Relaxed surfaces of La2Cu2Tc3O10 (P21/c)

Miller indices refer to the conventional cell with roughly a = 14.5 Å, b = 5.5 Å, c = 5.5 Å, beta = 101.1°. A slab's termination, or an adsorbate's site, needn't be the most stable one. Unless it was free, the lattice is the bulk crystal's, which may come from another functional.

A (100) slab (4 Cu, 4 La, 20 O and 6 Tc atoms), relaxed in r2SCAN+U:
34
Lattice="5.5798 0 0 0 5.5813 0 0 0 29.8784" pbc="T T F"
Cu 1.415 4.024 8.659
Cu 4.205 4.02 8.659
O 0.022 2.839 8.918
O 2.812 5.203 8.918
Tc 0.031 2.598 10.825
Tc 2.821 5.445 10.825
O 1.399 1.199 10.966
O 4.189 1.262 10.966
O 1.44 4.013 11.34
O 4.229 4.029 11.34
La 2.803 2.6 12.734
La 0.013 5.442 12.734
O 2.869 0.14 12.976
O 0.08 2.322 12.976
O 3.979 3.748 14.694
O 1.189 4.295 14.694
Tc 0.066 2.626 14.935
Tc 2.856 5.417 14.935
O 4.523 0.958 15.176
O 1.733 1.504 15.176
O 0.052 2.93 16.894
O 2.842 5.112 16.894
La 2.909 2.652 17.137
La 0.119 5.391 17.137
O 1.482 1.223 18.53
O 4.272 1.238 18.53
O 1.523 3.99 18.904
O 4.313 4.052 18.904
Tc 0.101 2.654 19.045
Tc 2.891 5.388 19.046
O 2.9 0.048 20.953
O 0.11 2.412 20.952
Cu 1.507 1.232 21.211
Cu 4.296 1.229 21.211

A (100) slab (4 Cu, 4 La, 20 O and 6 Tc atoms), relaxed in r2SCAN+U with the first 14 atoms held:
34
Lattice="5.5798 0 0 0 5.5813 0 0 0 28.0028" pbc="T T F"
Tc 2.827 0.005 12.026
Tc 0.037 2.786 12.026
O 1.402 1.362 12.179
O 4.192 1.429 12.179
O 1.449 4.173 12.479
O 4.239 4.199 12.479
La 0.022 0.035 13.898
La 2.812 2.756 13.898
O 2.866 0.263 14.143
O 0.076 2.528 14.143
O 3.95 3.887 15.904
O 1.161 4.484 15.904
Tc 2.853 0 16.104
Tc 0.063 2.791 16.104
O 0.272 0.683 8.468
O 3.062 2.109 8.467
Cu 4.118 0.693 9.081
Cu 1.328 2.099 9.081
Cu 3.169 3.697 9.335
Cu 0.379 4.675 9.335
O 0.023 3.035 10.156
O 2.812 5.338 10.156
O 4.532 1.109 16.381
O 1.742 1.682 16.381
O 5.562 3.167 18.035
O 2.772 5.205 18.035
La 2.966 2.817 18.351
La 0.176 5.555 18.351
O 1.529 1.399 19.845
O 4.319 1.392 19.845
O 1.548 4.167 20.244
O 4.338 4.205 20.244
Tc 0.142 2.804 20.288
Tc 2.932 5.568 20.288
